Relaxed structures: Fm-3m Rh(110) on Im-3 CoSb3(110)

6 cells of Rh(110) on 1 of CoSb3(110), with [1-14] along [1-1-1]; the film is strained by −3.0% and −3.0% in the plane and +2.5% along its normal. The learned potential PET-MAD placed the film on the substrate, for up to three pairs of terminations. DFT then relaxed up to 6 Å on each side of the interface, with the rest of the substrate held and the rest of the film rigid, and the same atoms of each slab alone.

The strained slab of Fm-3m Rh(110) alone (Rh54), relaxed in r2SCAN+rVV10:
54
Lattice="7.811 0 0 -2.6037 7.3643 0 0 0 24" pbc="T T F"
Rh 7.279 0.985 6.613
Rh 2.94 2.212 6.613
Rh 6.411 3.439 6.613
Rh 2.072 4.667 6.613
Rh 5.543 5.894 6.613
Rh 1.204 7.122 6.613
Rh 1.638 0.371 7.879
Rh 5.109 1.598 7.879
Rh 0.77 2.825 7.879
Rh 4.242 4.053 7.879
Rh -0.098 5.28 7.879
Rh 3.374 6.508 7.879
Rh 7.279 0.984 9.258
Rh 2.94 2.212 9.258
Rh 6.411 3.439 9.258
Rh 2.072 4.666 9.258
Rh 5.544 5.894 9.258
Rh 1.204 7.121 9.258
Rh 1.638 0.371 10.636
Rh 5.109 1.598 10.636
Rh 0.77 2.826 10.636
Rh 4.241 4.053 10.636
Rh -0.098 5.281 10.636
Rh 3.374 6.508 10.636
Rh 7.279 0.985 12.012
Rh 2.939 2.212 12.012
Rh 6.411 3.439 12.012
Rh 2.072 4.667 12.012
Rh 5.543 5.894 12.012
Rh 1.204 7.122 12.012
Rh 1.638 0.372 13.336
Rh 5.109 1.599 13.336
Rh 0.77 2.826 13.336
Rh 4.241 4.054 13.336
Rh -0.098 5.281 13.336
Rh 3.373 6.508 13.336
Rh 7.279 0.985 14.726
Rh 2.94 2.213 14.726
Rh 6.412 3.44 14.726
Rh 2.072 4.668 14.726
Rh 5.544 5.895 14.726
Rh 1.204 7.122 14.726
Rh 1.637 0.372 16.113
Rh 5.109 1.599 16.113
Rh 0.769 2.827 16.113
Rh 4.241 4.054 16.113
Rh -0.099 5.281 16.113
Rh 3.373 6.509 16.113
Rh 7.275 0.988 17.375
Rh 2.936 2.216 17.375
Rh 6.408 3.443 17.375
Rh 2.068 4.67 17.375
Rh 5.54 5.898 17.375
Rh 1.2 7.125 17.375

The interface (Co16Rh54Sb48), relaxed in r2SCAN+rVV10:
118
Lattice="7.811 0 0 -2.6037 7.3643 0 0 0 50.4" pbc="T T F"
Co 3.841 5.29 6.897
Sb 1.929 3.842 7.038
Sb 3.52 1.29 7.735
Sb 5.198 3.575 7.829
Sb 0 1.815 8.768
Sb 3.469 6.766 8.767
Sb 0.364 5.242 8.958
Co -1.289 3.678 9.925
Co 1.286 7.354 9.877
Sb 1.655 0.65 10.833
Sb 5.154 5.577 10.853
Sb 5.184 1.85 10.97
Sb 0.037 3.739 12.033
Sb 1.691 6.09 12.023
Sb 3.513 3.039 13.007
Sb 6.902 0.643 13.102
Co 1.302 1.841 13.055
Co 3.905 5.523 13.055
Sb -1.694 4.965 14.116
Sb -0.039 7.306 14.116
Sb 5.246 1.814 15.13
Sb 0.91 3.042 15.23
Sb 2.642 5.493 15.23
Co 3.905 0 16.243
Co -1.302 3.682 16.243
Sb 2.565 1.872 17.257
Sb 4.298 4.322 17.257
Sb -0.039 5.551 17.357
Sb 5.246 0.058 18.371
Sb 6.902 2.399 18.371
Co 1.302 1.841 19.432
Co 3.905 5.523 19.432
Sb -1.694 6.721 19.385
Sb 1.694 4.325 19.48
Sb 3.513 1.283 20.493
Sb 5.169 3.624 20.493
Sb 0.039 5.496 21.507
Sb 0.039 1.811 21.607
Sb 3.513 6.724 21.607
Co 3.905 0 22.621
Co -1.302 3.682 22.621
Sb 1.694 0.64 23.635
Sb 5.169 5.554 23.635
Sb 5.169 1.868 23.735
Sb 0.039 3.74 24.749
Sb 1.694 6.081 24.749
Co 1.302 1.841 25.81
Sb 3.513 3.039 25.763
Co 3.905 5.523 25.81
Sb 6.902 0.643 25.857
Sb -0.022 7.299 26.805
Sb -1.693 4.966 26.851
Sb 5.255 1.83 27.926
Sb 0.881 3.019 27.979
Sb 2.664 5.477 28.017
Co 3.881 0.004 28.929
Co -1.291 3.732 29.001
Sb 2.433 1.686 30.015
Sb 4.31 4.284 30.087
Sb -0.214 5.745 30.053
Sb 5.217 7.202 31.024
Sb 2.221 7.29 31.224
Sb -0.413 3.229 31.338
Co 2.6 3.442 31.593
Rh 1.108 5.283 32.437
Rh 3.768 5.433 32.41
Rh 1.206 1.552 32.516
Rh -1.448 5.356 32.625
Rh 6.325 1.467 32.736
Rh 3.732 1.625 32.801
Rh 2.446 3.509 34.035
Rh 5.049 3.495 33.998
Rh -0.162 3.455 34.075
Rh 2.424 7.049 34.12
Rh -0.157 7.099 34.074
Rh 5.063 7.095 34.124
Rh 1.16 1.627 35.411
Rh 3.752 1.626 35.43
Rh 6.344 1.6 35.439
Rh -1.454 5.278 35.437
Rh 1.136 5.257 35.466
Rh 3.753 5.26 35.462
Rh -0.158 3.426 36.806
Rh 2.449 3.432 36.826
Rh 5.055 3.432 36.81
Rh -0.159 7.133 36.8
Rh 2.44 7.133 36.8
Rh 5.053 7.129 36.792
Rh 1.143 1.598 38.201
Rh 3.746 1.598 38.201
Rh 6.35 1.598 38.201
Rh -1.461 5.28 38.201
Rh 1.143 5.28 38.201
Rh 3.746 5.28 38.201
Rh -0.159 3.439 39.526
Rh 2.445 3.439 39.526
Rh 5.049 3.439 39.526
Rh -0.159 7.121 39.526
Rh 2.445 7.121 39.526
Rh 5.049 7.121 39.526
Rh 1.143 1.599 40.916
Rh 3.747 1.599 40.916
Rh 6.35 1.599 40.916
Rh -1.461 5.281 40.916
Rh 1.143 5.281 40.916
Rh 3.747 5.281 40.916
Rh -0.159 3.439 42.302
Rh 2.445 3.439 42.302
Rh 5.049 3.439 42.302
Rh -0.159 7.121 42.302
Rh 2.445 7.121 42.302
Rh 5.049 7.121 42.302
Rh 1.147 1.596 43.564
Rh 3.751 1.596 43.564
Rh 6.355 1.596 43.564
Rh -1.457 5.278 43.564
Rh 1.147 5.278 43.564
Rh 3.751 5.278 43.564
